Relaxed structures from a DFT study of W on Ru's site at the intrinsic stacking fault on (111) in Ru (Fm-3m)

They can include metastable forms, forms that only their symmetry keeps from distorting, and reference structures, such as a clean host or a free molecule. Many lattices were held, and may come from another functional. Learned potentials proposed many of the starting structures, and made any amorphous part.

A periodic cell with the fault and a point defect at one site (131 Ru and 1 W atoms), relaxed in r2SCAN:
132
Lattice="8.0307 -4.6366 0 0 9.2731 0 0 0 23.9451" pbc="T T T"
Ru 4.016 -2.318 0.046
Ru 6.691 -2.318 0.046
Ru 2.678 -0.001 0.046
Ru 5.354 -0.001 0.046
Ru 1.338 2.32 0.046
Ru 4.016 2.319 0.046
Ru 6.692 2.319 0.046
Ru 0.001 4.637 0.046
Ru 2.676 4.637 0.046
Ru 5.354 4.636 0.046
Ru 8.029 4.636 0.046
Ru 1.338 6.954 0.046
Ru 1.338 -0.772 2.228
Ru 4.012 -0.771 2.224
Ru 6.693 -0.772 2.231
Ru 0.001 1.545 2.228
Ru 2.676 1.545 2.228
Ru 5.354 1.544 2.231
Ru 8.03 1.546 2.231
Ru 1.338 3.86 2.224
Ru 4.014 3.865 2.231
Ru 6.695 3.866 2.224
Ru 2.678 6.183 2.231
Ru 5.354 6.181 2.231
Ru 6.691 -3.864 4.415
Ru 5.356 -1.547 4.421
Ru 8.03 -1.544 4.415
Ru 1.338 0.773 4.417
Ru 4.017 0.773 4.415
Ru 6.692 0.773 4.419
Ru 2.678 3.092 4.415
Ru 5.352 3.09 4.421
Ru 1.338 5.412 4.421
Ru 4.015 5.409 4.419
Ru -0.001 7.726 4.415
Ru 2.678 7.726 4.415
Ru 6.687 -2.315 6.583
Ru 0.004 0.002 6.588
Ru 2.673 0.002 6.588
Ru 5.353 0.002 6.586
Ru 8.029 -0.002 6.586
Ru 1.338 2.313 6.588
Ru 4.021 2.321 6.583
Ru 6.695 2.318 6.586
Ru 2.678 4.634 6.586
Ru 5.355 4.639 6.586
Ru 1.338 6.949 6.583
Ru 4.013 6.955 6.586
Ru 5.355 -3.086 8.8
Ru 8.016 -3.082 8.781
Ru 4.011 -0.77 8.794
Ru 6.688 -0.776 8.8
Ru 2.692 1.554 8.781
Ru 5.353 1.551 8.8
Ru 1.338 3.859 8.794
Ru 4.019 3.86 8.8
Ru 6.697 3.866 8.794
Ru 0.005 6.18 8.8
Ru 2.672 6.18 8.8
Ru 1.338 8.483 8.781
Ru 2.688 -1.55 10.958
Ru 5.354 -1.545 10.963
W 1.338 0.773 10.959
Ru 4.025 0.765 10.958
Ru 6.692 0.773 10.961
Ru 0.002 3.103 10.958
Ru 2.675 3.103 10.958
Ru 5.354 3.091 10.963
Ru 8.019 3.086 10.958
Ru 1.338 5.409 10.963
Ru 4.015 5.409 10.961
Ru 6.683 5.402 10.958
Ru 5.354 -3.091 13.072
Ru 8.022 -3.086 13.076
Ru 4.014 -0.772 13.072
Ru 6.692 -0.774 13.072
Ru 5.353 1.546 13.072
Ru 2.685 1.55 13.076
Ru 1.338 3.863 13.072
Ru 4.015 3.863 13.072
Ru 6.693 3.864 13.072
Ru 0.001 6.182 13.072
Ru 2.676 6.182 13.072
Ru 1.338 8.491 13.076
Ru 5.354 -1.545 15.231
Ru 8.029 -1.542 15.249
Ru 1.338 0.773 15.213
Ru 4.019 0.772 15.249
Ru 6.692 0.773 15.235
Ru 2.678 3.095 15.249
Ru 5.354 3.091 15.231
Ru 8.028 3.088 15.249
Ru 1.338 5.409 15.231
Ru 4.015 5.409 15.235
Ru 6.688 5.409 15.249
Ru 2.68 7.725 15.249
Ru 4.014 -2.318 17.444
Ru 6.694 -2.319 17.445
Ru 0.001 0.001 17.448
Ru 2.675 0.001 17.448
Ru 5.353 0.001 17.444
Ru 1.338 2.317 17.448
Ru 4.014 2.317 17.445
Ru 6.693 2.318 17.444
Ru -0.001 4.636 17.444
Ru 2.677 4.636 17.444
Ru 5.354 4.638 17.444
Ru 1.338 6.957 17.445
Ru 5.353 -3.091 19.618
Ru 1.338 -0.773 19.617
Ru 4.015 -0.773 19.615
Ru 6.692 -0.772 19.618
Ru 0 1.545 19.617
Ru 2.677 1.545 19.617
Ru 5.355 1.546 19.618
Ru 1.338 3.864 19.615
Ru 4.016 3.865 19.618
Ru 6.692 3.864 19.615
Ru 0 6.181 19.618
Ru 2.677 6.181 19.618
Ru 6.693 -3.863 21.808
Ru 2.676 -1.545 21.808
Ru 5.354 -1.546 21.808
Ru 1.338 0.773 21.806
Ru 4.014 0.774 21.808
Ru 6.692 0.773 21.805
Ru 0 3.09 21.808
Ru 2.677 3.09 21.808
Ru 5.354 3.091 21.808
Ru 1.338 5.41 21.808
Ru 4.015 5.409 21.805
Ru 0.001 7.728 21.808

A periodic cell with the fault and a point defect at one site (131 Ru and 1 W atoms), relaxed in r2SCAN:
132
Lattice="8.0307 -4.6366 0 0 9.2731 0 0 0 23.9451" pbc="T T T"
Ru 4.016 -2.318 0.047
Ru 6.692 -2.319 0.047
Ru 0.002 0.001 0.041
Ru 2.677 0 0.043
Ru 5.352 0.001 0.041
Ru 1.338 2.318 0.043
Ru 4.016 2.318 0.043
Ru 6.693 2.318 0.047
Ru 0 4.637 0.047
Ru 2.677 4.634 0.041
Ru 5.354 4.637 0.047
Ru 1.338 6.955 0.047
Ru 5.354 -3.091 2.23
Ru 8.03 -3.092 2.224
Ru 4.017 -0.773 2.224
Ru 6.694 -0.774 2.233
Ru 2.677 1.546 2.227
Ru 5.355 1.544 2.224
Ru 1.339 3.865 2.224
Ru 4.015 3.865 2.224
Ru 6.69 3.863 2.233
Ru 0 6.182 2.23
Ru 2.677 6.184 2.233
Ru 1.337 8.5 2.224
Ru 6.694 -3.861 4.417
Ru 5.351 -1.545 4.417
Ru 8.023 -1.541 4.409
Ru 1.34 0.774 4.415
Ru 4.013 0.774 4.415
Ru 6.691 0.775 4.417
Ru 2.677 3.089 4.415
Ru 5.362 3.096 4.409
Ru 1.337 5.407 4.417
Ru 4.017 5.407 4.417
Ru 0.003 7.728 4.417
Ru 2.677 7.718 4.409
Ru 6.694 -2.313 6.589
Ru 0.005 0.003 6.591
Ru 2.677 -0.01 6.578
Ru 5.349 0.003 6.591
Ru 8.027 -0.004 6.589
Ru 1.33 2.323 6.578
Ru 4.024 2.323 6.578
Ru 6.69 2.323 6.589
Ru 2.677 4.631 6.591
Ru 5.357 4.632 6.589
Ru 1.344 6.954 6.589
Ru 4.01 6.954 6.589
Ru 5.354 -3.091 8.796
Ru 8.016 -3.094 8.801
Ru 4.025 -0.784 8.801
Ru 6.69 -0.772 8.803
W 2.677 1.546 8.777
Ru 5.368 1.542 8.801
Ru 1.334 3.878 8.801
Ru 4.02 3.878 8.801
Ru 6.694 3.865 8.803
Ru 0 6.182 8.796
Ru 2.677 6.18 8.803
Ru 1.328 8.489 8.801
Ru 6.692 -3.864 10.967
Ru 2.677 -1.544 10.96
Ru 5.354 -1.546 10.967
Ru 1.335 0.771 10.97
Ru 4.019 0.771 10.97
Ru 6.693 0.773 10.967
Ru 0.001 3.09 10.96
Ru 2.677 3.095 10.97
Ru 5.352 3.09 10.96
Ru 1.338 5.41 10.967
Ru 4.016 5.41 10.967
Ru 0 7.727 10.967
Ru 5.354 -3.091 13.073
Ru 8.029 -3.089 13.077
Ru 4.015 -0.776 13.077
Ru 6.693 -0.773 13.072
Ru 2.677 1.546 13.067
Ru 5.356 1.547 13.077
Ru 1.336 3.865 13.077
Ru 4.018 3.865 13.077
Ru 6.692 3.864 13.072
Ru 0 6.182 13.073
Ru 2.677 6.183 13.072
Ru 1.339 8.498 13.077
Ru 6.693 -3.864 15.238
Ru 2.677 -1.545 15.231
Ru 5.354 -1.544 15.238
Ru 1.336 0.771 15.236
Ru 4.018 0.771 15.236
Ru 6.691 0.772 15.238
Ru 0.001 3.091 15.231
Ru 2.677 3.094 15.236
Ru 5.353 3.091 15.231
Ru 1.339 5.409 15.238
Ru 4.014 5.409 15.238
Ru 0 7.729 15.238
Ru 4.016 -2.319 17.446
Ru 6.691 -2.318 17.446
Ru 0 0 17.442
Ru 2.677 0.001 17.442
Ru 5.354 0 17.442
Ru 1.339 2.318 17.442
Ru 4.015 2.318 17.442
Ru 6.693 2.318 17.446
Ru 0 4.638 17.446
Ru 2.677 4.636 17.442
Ru 5.354 4.638 17.446
Ru 1.338 6.954 17.446
Ru 5.354 -3.091 19.614
Ru 1.339 -0.773 19.617
Ru 4.015 -0.773 19.617
Ru 6.692 -0.773 19.616
Ru 0.001 1.546 19.617
Ru 2.677 1.546 19.613
Ru 5.353 1.546 19.617
Ru 1.338 3.863 19.617
Ru 4.016 3.863 19.617
Ru 6.692 3.864 19.616
Ru 0 6.182 19.614
Ru 2.677 6.182 19.616
Ru 6.692 -3.863 21.805
Ru 2.677 -1.546 21.805
Ru 5.354 -1.546 21.805
Ru 1.338 0.772 21.806
Ru 4.016 0.772 21.806
Ru 6.693 0.773 21.805
Ru -0.001 3.091 21.805
Ru 2.677 3.092 21.806
Ru 5.355 3.091 21.805
Ru 1.338 5.409 21.805
Ru 4.016 5.409 21.805
Ru 0 7.727 21.805

A periodic cell with the fault and a point defect at one site (131 Ru and 1 W atoms), relaxed in r2SCAN:
132
Lattice="8.0307 -4.6366 0 0 9.2731 0 0 0 23.9451" pbc="T T T"
Ru 4.017 -2.319 0.048
Ru 6.693 -2.316 0.041
Ru 0 0 0.043
Ru 2.678 -0.001 0.041
Ru 5.354 0 0.046
Ru 1.338 2.32 0.041
Ru 4.013 2.317 0.048
Ru 6.69 2.318 0.041
Ru 0 4.639 0.048
Ru 2.677 4.637 0.046
Ru 5.352 4.635 0.041
Ru 1.34 6.954 0.041
Ru 5.347 -3.087 2.221
Ru 1.337 -0.772 2.225
Ru 4.014 -0.77 2.225
Ru 6.691 -0.775 2.225
Ru 0 1.544 2.225
Ru 2.683 1.549 2.221
Ru 5.356 1.545 2.225
Ru 1.34 3.862 2.225
Ru 4.016 3.866 2.225
Ru 6.694 3.865 2.225
Ru 0 6.175 2.221
Ru 2.674 6.182 2.225
Ru 6.686 -3.86 4.402
Ru 2.672 -1.543 4.424
Ru 5.35 -1.546 4.418
Ru 1.345 0.776 4.402
Ru 4.017 0.776 4.418
Ru 6.694 0.77 4.418
Ru 0 3.086 4.424
Ru 2.681 3.091 4.418
Ru 5.358 3.094 4.424
Ru 1.336 5.406 4.418
Ru 4.014 5.413 4.418
Ru 0 7.721 4.402
Ru 4.016 -2.318 6.591
Ru 6.689 -2.308 6.593
W 0 0 6.589
Ru 2.687 -0.002 6.593
Ru 5.354 0 6.592
Ru 1.342 2.329 6.593
Ru 4.015 2.318 6.591
Ru 6.685 2.31 6.593
Ru 0 4.637 6.591
Ru 2.677 4.637 6.592
Ru 5.343 4.634 6.593
Ru 1.346 6.947 6.593
Ru 5.358 -3.094 8.803
Ru 1.345 -0.777 8.815
Ru 4.012 -0.776 8.803
Ru 6.697 -0.774 8.803
Ru 2.672 1.543 8.803
Ru 0 1.553 8.815
Ru 5.352 1.55 8.803
Ru 1.334 3.863 8.803
Ru 4.019 3.86 8.803
Ru 6.686 3.86 8.815
Ru 0 6.187 8.803
Ru 2.678 6.187 8.803
Ru 6.691 -3.863 10.97
Ru 2.679 -1.547 10.971
Ru 5.355 -1.546 10.964
Ru 1.34 0.774 10.97
Ru 4.015 0.772 10.964
Ru 6.692 0.774 10.964
Ru 0 3.093 10.971
Ru 2.676 3.091 10.964
Ru 5.352 3.09 10.971
Ru 1.339 5.41 10.964
Ru 4.016 5.408 10.964
Ru 0 7.726 10.97
Ru 5.354 -3.091 13.071
Ru 1.338 -0.772 13.075
Ru 4.016 -0.772 13.071
Ru 6.692 -0.772 13.071
Ru 0 1.544 13.075
Ru 2.677 1.546 13.071
Ru 5.354 1.545 13.071
Ru 1.339 3.864 13.071
Ru 4.015 3.864 13.071
Ru 6.693 3.864 13.075
Ru 0 6.182 13.071
Ru 2.677 6.181 13.071
Ru 6.691 -3.863 15.235
Ru 2.677 -1.546 15.233
Ru 5.353 -1.547 15.234
Ru 1.34 0.773 15.235
Ru 4.014 0.774 15.234
Ru 6.694 0.773 15.234
Ru 0 3.092 15.233
Ru 2.677 3.09 15.234
Ru 5.353 3.091 15.233
Ru 1.337 5.41 15.234
Ru 4.016 5.41 15.234
Ru 0 7.726 15.235
Ru 4.016 -2.318 17.441
Ru 6.693 -2.318 17.442
Ru 0 0 17.44
Ru 2.677 0 17.442
Ru 5.354 0 17.44
Ru 1.338 2.318 17.442
Ru 4.015 2.318 17.441
Ru 6.692 2.318 17.442
Ru 0 4.637 17.441
Ru 2.677 4.637 17.44
Ru 5.354 4.636 17.442
Ru 1.339 6.955 17.442
Ru 5.353 -3.091 19.613
Ru 1.339 -0.773 19.616
Ru 4.016 -0.773 19.614
Ru 6.692 -0.772 19.614
Ru 0 1.546 19.616
Ru 2.678 1.546 19.613
Ru 5.353 1.545 19.614
Ru 1.338 3.864 19.614
Ru 4.015 3.863 19.614
Ru 6.692 3.864 19.616
Ru 0 6.181 19.613
Ru 2.677 6.182 19.614
Ru 6.692 -3.864 21.804
Ru 2.676 -1.545 21.801
Ru 5.354 -1.545 21.805
Ru 1.338 0.773 21.804
Ru 4.016 0.772 21.805
Ru 6.692 0.773 21.805
Ru 0 3.089 21.801
Ru 2.677 3.091 21.805
Ru 5.355 3.092 21.801
Ru 1.339 5.409 21.805
Ru 4.015 5.409 21.805
Ru 0 7.728 21.804

A periodic cell with the fault and a point defect at one site (131 Ru and 1 W atoms), relaxed in r2SCAN:
132
Lattice="8.0307 -4.6366 0 0 9.2731 0 0 0 23.9451" pbc="T T T"
Ru 6.692 -2.315 0.045
Ru 0.004 0.002 0.048
Ru 2.677 -0.008 0.029
Ru 5.35 0.002 0.048
Ru 8.028 -0.001 0.045
Ru 1.332 2.322 0.029
Ru 4.022 2.322 0.029
Ru 6.692 2.321 0.045
Ru 2.677 4.632 0.048
Ru 5.356 4.635 0.045
Ru 1.341 6.953 0.045
Ru 4.013 6.953 0.045
Ru 5.354 -3.091 2.232
Ru 8.019 -3.091 2.231
Ru 4.022 -0.783 2.231
Ru 6.693 -0.773 2.232
W 2.677 1.546 2.229
Ru 5.365 1.545 2.231
Ru 1.333 3.874 2.231
Ru 4.021 3.874 2.231
Ru 6.692 3.863 2.232
Ru 0 6.182 2.232
Ru 2.677 6.183 2.232
Ru 1.332 8.491 2.231
Ru 2.677 -1.54 4.42
Ru 5.357 -1.543 4.425
Ru 1.334 0.77 4.437
Ru 4.02 0.77 4.437
Ru 6.691 0.769 4.425
Ru 0.005 3.088 4.42
Ru 2.677 3.097 4.437
Ru 5.349 3.088 4.42
Ru 8.028 3.094 4.425
Ru 1.342 5.41 4.425
Ru 4.012 5.41 4.425
Ru 6.693 5.406 4.425
Ru 4.016 -2.318 6.597
Ru 6.692 -2.32 6.597
Ru 2.677 0.003 6.6
Ru 5.36 -0.004 6.603
Ru 1.341 2.317 6.6
Ru 4.013 2.317 6.6
Ru 6.692 2.317 6.597
Ru 0.001 4.637 6.597
Ru 2.677 4.644 6.603
Ru 5.353 4.637 6.597
Ru 8.024 4.633 6.603
Ru 1.337 6.956 6.597
Ru 5.354 -3.091 8.801
Ru 8.029 -3.09 8.806
Ru 4.015 -0.774 8.806
Ru 6.689 -0.771 8.8
Ru 2.677 1.546 8.805
Ru 5.355 1.546 8.806
Ru 1.337 3.865 8.806
Ru 4.017 3.865 8.806
Ru 6.695 3.866 8.8
Ru 0 6.182 8.801
Ru 2.677 6.179 8.8
Ru 1.338 8.499 8.806
Ru 6.692 -3.864 10.962
Ru 2.677 -1.545 10.966
Ru 5.354 -1.546 10.962
Ru 1.338 0.773 10.964
Ru 4.016 0.773 10.964
Ru 6.693 0.773 10.962
Ru 0.001 3.091 10.966
Ru 2.677 3.091 10.964
Ru 5.353 3.091 10.966
Ru 1.338 5.41 10.962
Ru 4.016 5.41 10.962
Ru 0 7.727 10.962
Ru 5.354 -3.091 13.068
Ru 1.338 -0.773 13.069
Ru 4.016 -0.773 13.069
Ru 6.693 -0.773 13.068
Ru 0 1.545 13.069
Ru 2.677 1.546 13.07
Ru 5.354 1.545 13.069
Ru 1.339 3.864 13.069
Ru 4.015 3.864 13.069
Ru 6.692 3.864 13.068
Ru 0 6.182 13.068
Ru 2.677 6.182 13.068
Ru 6.692 -3.864 15.23
Ru 2.677 -1.546 15.231
Ru 5.354 -1.546 15.23
Ru 1.338 0.772 15.231
Ru 4.016 0.772 15.231
Ru 6.692 0.773 15.23
Ru -0.001 3.091 15.231
Ru 2.677 3.092 15.231
Ru 5.354 3.091 15.231
Ru 1.338 5.409 15.23
Ru 4.015 5.409 15.23
Ru 0 7.727 15.23
Ru 4.016 -2.318 17.438
Ru 6.692 -2.319 17.438
Ru 0 0 17.433
Ru 2.677 0 17.436
Ru 5.353 0 17.433
Ru 1.339 2.318 17.436
Ru 4.015 2.318 17.436
Ru 6.692 2.318 17.438
Ru 0 4.637 17.438
Ru 2.677 4.636 17.433
Ru 5.354 4.637 17.438
Ru 1.338 6.955 17.438
Ru 5.354 -3.091 19.614
Ru 8.03 -3.092 19.609
Ru 4.017 -0.773 19.609
Ru 6.693 -0.773 19.615
Ru 2.677 1.546 19.61
Ru 5.355 1.545 19.609
Ru 1.339 3.865 19.609
Ru 4.015 3.865 19.609
Ru 6.691 3.863 19.615
Ru 0 6.182 19.614
Ru 2.677 6.183 19.615
Ru 1.337 8.5 19.609
Ru 6.692 -3.862 21.802
Ru 5.352 -1.547 21.802
Ru 8.026 -1.543 21.797
Ru 1.34 0.774 21.799
Ru 4.013 0.774 21.799
Ru 6.693 0.775 21.802
Ru 2.677 3.089 21.799
Ru 5.359 3.094 21.797
Ru 1.337 5.409 21.802
Ru 4.017 5.409 21.802
Ru 0.001 7.726 21.802
Ru 2.677 7.722 21.797

A periodic cell with the fault and a point defect at one site (131 Ru and 1 W atoms), relaxed in r2SCAN:
132
Lattice="8.0307 -4.6366 0 0 9.2731 0 0 0 23.9451" pbc="T T T"
Ru 4.015 -2.318 0.044
Ru 6.687 -2.309 0.044
W 0 0 0.044
Ru 2.687 0 0.044
Ru 5.354 0 0.044
Ru 1.344 2.327 0.044
Ru 4.015 2.318 0.044
Ru 6.687 2.309 0.044
Ru 0 4.637 0.044
Ru 2.677 4.637 0.044
Ru 5.343 4.637 0.044
Ru 1.344 6.946 0.044
Ru 5.359 -3.094 2.228
Ru 1.345 -0.777 2.245
Ru 4.017 -0.776 2.232
Ru 6.694 -0.77 2.232
Ru 2.672 1.543 2.228
Ru 5.351 1.546 2.232
Ru 0 1.553 2.245
Ru 1.337 3.867 2.232
Ru 4.014 3.861 2.232
Ru 6.686 3.86 2.245
Ru 0 6.188 2.228
Ru 2.68 6.182 2.232
Ru 6.694 -3.865 4.427
Ru 2.682 -1.548 4.43
Ru 5.356 -1.545 4.424
Ru 1.337 0.772 4.427
Ru 4.015 0.771 4.424
Ru 6.691 0.774 4.424
Ru 0 3.097 4.43
Ru 2.675 3.091 4.424
Ru 5.349 3.088 4.43
Ru 1.34 5.411 4.424
Ru 4.016 5.407 4.424
Ru 0 7.729 4.427
Ru 4.015 -2.318 6.591
Ru 6.691 -2.318 6.599
Ru 0 0 6.598
Ru 2.678 0.001 6.599
Ru 5.354 0 6.595
Ru 1.34 2.319 6.599
Ru 4.016 2.319 6.591
Ru 6.693 2.317 6.599
Ru 0 4.636 6.591
Ru 2.677 4.637 6.595
Ru 5.353 4.637 6.599
Ru 1.338 6.954 6.599
Ru 5.356 -3.092 8.806
Ru 1.338 -0.773 8.804
Ru 4.015 -0.772 8.802
Ru 6.692 -0.773 8.802
Ru 0 1.545 8.804
Ru 2.675 1.544 8.806
Ru 5.354 1.545 8.802
Ru 1.339 3.864 8.802
Ru 4.015 3.864 8.802
Ru 6.692 3.864 8.804
Ru 0 6.184 8.806
Ru 2.677 6.182 8.802
Ru 6.692 -3.864 10.964
Ru 2.677 -1.546 10.964
Ru 5.353 -1.545 10.964
Ru 1.339 0.773 10.964
Ru 4.016 0.773 10.964
Ru 6.692 0.772 10.964
Ru 0 3.091 10.964
Ru 2.677 3.091 10.964
Ru 5.354 3.091 10.964
Ru 1.339 5.409 10.964
Ru 4.015 5.409 10.964
Ru 0 7.727 10.964
Ru 5.354 -3.091 13.07
Ru 1.339 -0.773 13.07
Ru 4.016 -0.773 13.07
Ru 6.692 -0.772 13.07
Ru 0 1.546 13.07
Ru 2.677 1.546 13.07
Ru 5.353 1.545 13.07
Ru 1.339 3.864 13.07
Ru 4.015 3.864 13.07
Ru 6.692 3.864 13.07
Ru 0 6.182 13.07
Ru 2.677 6.182 13.07
Ru 6.692 -3.864 15.229
Ru 2.675 -1.544 15.228
Ru 5.354 -1.545 15.232
Ru 1.338 0.773 15.229
Ru 4.015 0.772 15.232
Ru 6.692 0.773 15.232
Ru 0 3.089 15.228
Ru 2.677 3.091 15.232
Ru 5.356 3.092 15.228
Ru 1.339 5.41 15.232
Ru 4.015 5.409 15.232
Ru 0 7.728 15.229
Ru 4.016 -2.319 17.442
Ru 6.693 -2.317 17.435
Ru 0 0 17.435
Ru 2.678 -0.001 17.435
Ru 5.354 0 17.439
Ru 1.338 2.32 17.435
Ru 4.015 2.318 17.442
Ru 6.691 2.318 17.435
Ru 0 4.638 17.442
Ru 2.677 4.637 17.439
Ru 5.353 4.636 17.435
Ru 1.34 6.954 17.435
Ru 5.349 -3.088 19.604
Ru 1.337 -0.772 19.606
Ru 4.015 -0.771 19.61
Ru 6.691 -0.774 19.61
Ru 0 1.544 19.606
Ru 2.682 1.548 19.604
Ru 5.356 1.545 19.61
Ru 1.34 3.862 19.61
Ru 4.016 3.866 19.61
Ru 6.694 3.865 19.606
Ru 0 6.176 19.604
Ru 2.675 6.182 19.61
Ru 6.686 -3.86 21.788
Ru 2.672 -1.543 21.805
Ru 5.351 -1.546 21.802
Ru 1.345 0.777 21.788
Ru 4.017 0.776 21.802
Ru 6.694 0.77 21.802
Ru 0 3.085 21.805
Ru 2.68 3.091 21.802
Ru 5.359 3.094 21.805
Ru 1.337 5.407 21.802
Ru 4.014 5.412 21.802
Ru 0 7.72 21.788
